Relaxed surfaces of Ge2SnO6 (P-31m)

Miller indices refer to the conventional cell with roughly a = 4.9 Å, c = 4.3 Å. A slab's termination, or an adsorbate's site, needn't be the most stable one. Unless it was free, the lattice is the bulk crystal's, which may come from another functional.

A (10-11) slab (8 Ge, 24 O and 4 Sn atoms), relaxed in r2SCAN:
36
Lattice="4.8731 0 0 2.4365 6.1149 0 0 0 25.755" pbc="T T F"
O 0.948 1.354 7.134
O 6.449 3.981 7.403
O 3.244 0.556 7.919
Ge 2.217 2.373 7.875
O 3.919 2.913 8.277
Sn 4.936 4.794 8.381
Ge 4.817 1.173 8.615
O 3.159 5.603 9.083
O 1.49 2.068 9.515
O 5.75 4.62 10.236
O 4.124 1.015 10.423
Ge 2.451 5.458 10.833
O 3.316 3.779 11.065
Sn 2.443 1.894 11.334
O 1.579 0.008 11.599
Ge 4.877 4.466 11.878
O 5.59 2.746 12.177
O 6.461 5.271 12.513
O 3.285 1.713 13.242
O 4.156 4.238 13.578
Ge 4.87 2.518 13.877
O 0.857 0.862 14.156
Sn 2.43 5.09 14.421
O 1.557 3.205 14.69
Ge 2.422 1.526 14.922
O 5.622 5.97 15.332
O 3.997 2.364 15.519
O 3.383 4.916 16.24
O 1.714 1.381 16.672
Ge 4.929 5.811 17.14
Sn 4.81 2.19 17.374
O 5.827 4.071 17.478
O 4.066 0.313 17.836
Ge 2.656 4.611 17.88
O 3.297 3.003 18.352
O 3.925 5.63 18.621

A (10-12) slab (12 Ge, 36 O and 6 Sn atoms), relaxed in r2SCAN:
54
Lattice="4.8731 0 0 0 9.5301 0 0 0 25.8932" pbc="T T F"
O 2.818 1.996 6.933
O 2.117 5.176 7.226
O 0.952 0.093 7.717
Ge 2.682 3.556 7.743
O 3.365 8.572 8.125
Sn 2.447 6.808 8.308
Ge 2.377 0.917 8.386
O 4.235 3.949 8.388
O 1.714 2.638 9.02
O 0.638 7.242 9.017
Ge 0.037 9.094 9.174
O 3.971 1.171 9.401
O 3.328 5.998 9.896
Sn 4.863 3.063 10.03
O 1.605 0.073 10.106
O 0.912 4.974 10.42
Ge 0.021 6.598 10.726
O 4.152 8.321 10.783
O 3.169 3.645 11.129
Ge 2.442 5.356 11.427
O 1.597 7.041 11.602
O 0.854 2.318 11.758
Sn 2.446 8.935 11.848
O 3.311 1.241 12.265
O 4.034 5.9 12.261
Ge 2.438 2.863 12.636
O 0.716 9.433 12.942
O 1.72 4.578 12.951
Ge 4.871 1.619 13.257
O 3.999 3.241 13.628
O 3.275 8.112 13.632
Sn 4.863 5.076 14.045
O 1.582 2.163 14.136
O 0.84 6.971 14.291
Ge 4.868 8.656 14.466
O 4.14 0.837 14.764
O 3.157 5.691 15.11
Ge 2.415 7.413 15.167
O 1.525 9.038 15.473
O 0.832 4.408 15.787
Sn 2.446 1.419 15.863
O 3.982 8.013 15.997
O 3.338 3.31 16.493
Ge 2.399 4.918 16.719
O 0.723 1.843 16.873
O 1.799 6.769 16.876
O 3.074 0.533 17.506
Ge 0.06 3.565 17.507
Sn 4.862 7.203 17.585
O 3.944 5.44 17.768
Ge 4.627 0.925 18.15
O 1.485 4.389 18.176
O 0.32 8.835 18.668
O 4.492 2.485 18.961

A (11-20) slab (10 Ge, 30 O and 5 Sn atoms), relaxed in r2SCAN:
45
Lattice="4.4251 0 0 0 8.4404 0 0 0 25.7459" pbc="T T F"
O 0.709 4.22 7.027
O 1.155 1.518 7.119
O 1.155 6.922 7.119
Ge 0.211 2.788 7.982
Ge 0.211 5.653 7.982
Sn 2.045 0 8.075
O 3.392 4.22 8.691
O 3.464 1.474 8.76
O 3.464 6.966 8.76
O 1.057 2.732 9.612
O 1.057 5.709 9.612
O 1.017 0 9.808
Ge 4.396 1.415 10.435
Sn 2.268 4.22 10.417
Ge 4.396 7.026 10.435
O 3.364 0 11.122
O 3.392 2.717 11.298
O 3.392 5.723 11.298
O 1.009 1.483 12.017
O 1.009 6.957 12.017
O 1.023 4.22 12.147
Sn 2.213 0 12.873
Ge 0 2.816 12.873
Ge 0 5.625 12.873
O 3.403 4.22 13.599
O 3.416 1.483 13.729
O 3.416 6.957 13.729
O 1.033 2.717 14.448
O 1.033 5.723 14.448
O 1.062 0 14.623
Ge 0.029 1.415 15.311
Sn 2.157 4.22 15.329
Ge 0.029 7.026 15.311
O 3.408 0 15.938
O 3.368 2.732 16.134
O 3.368 5.709 16.134
O 0.961 1.474 16.986
O 0.961 6.966 16.986
O 1.033 4.22 17.054
Sn 2.381 0 17.671
Ge 4.214 2.788 17.764
Ge 4.214 5.653 17.764
O 3.27 1.518 18.627
O 3.27 6.922 18.627
O 3.716 4.22 18.719

A (11-22) slab (14 Ge, 42 O and 7 Sn atoms), relaxed in r2SCAN:
63
Lattice="6.5825 0 0 0 8.4404 0 0 0 26.5891" pbc="T T F"
O 0.986 0 7.201
O 3.104 1.488 8.021
O 3.104 6.952 8.021
Ge 1.36 1.298 8.401
Ge 1.36 7.142 8.401
Sn 4.406 0 8.456
O 5.936 1.488 8.58
O 5.936 6.952 8.58
O 5.553 4.22 8.751
O 1.243 2.836 9.425
O 1.243 5.605 9.425
O 1.384 0 9.732
Ge 5.88 2.853 9.848
Ge 5.88 5.588 9.848
Sn 2.631 4.22 10.118
O 4.024 2.723 10.308
O 4.024 5.717 10.308
O 3.995 0 10.462
O 6.12 4.22 11.214
O 6.003 1.525 11.272
O 6.003 6.915 11.272
Ge 4.163 1.422 11.65
Ge 4.163 7.019 11.65
Sn 0.808 0 11.683
O 2.278 1.497 11.95
O 2.278 6.943 11.95
O 2.154 4.22 12.08
O 4.332 0 12.894
O 4.198 2.728 12.987
O 4.198 5.712 12.987
Ge 2.342 2.786 13.295
Sn 5.633 4.22 13.295
Ge 2.342 5.655 13.295
O 0.486 2.728 13.602
O 0.486 5.712 13.602
O 0.352 0 13.695
O 2.53 4.22 14.509
O 2.406 1.497 14.639
O 2.406 6.943 14.639
Sn 3.876 0 14.906
Ge 0.522 1.422 14.939
Ge 0.522 7.019 14.939
O 5.264 1.525 15.317
O 5.264 6.915 15.317
O 5.146 4.22 15.375
O 0.69 0 16.127
O 0.661 2.723 16.281
O 0.661 5.717 16.281
Sn 2.054 4.22 16.471
Ge 5.387 2.853 16.741
Ge 5.387 5.588 16.741
O 3.3 0 16.858
O 3.441 2.836 17.164
O 3.441 5.605 17.164
O 5.714 4.22 17.838
O 5.331 1.488 18.01
O 5.331 6.952 18.01
Sn 0.278 0 18.133
Ge 3.324 1.298 18.188
Ge 3.324 7.142 18.188
O 1.581 1.488 18.568
O 1.581 6.952 18.568
O 3.698 0 19.388
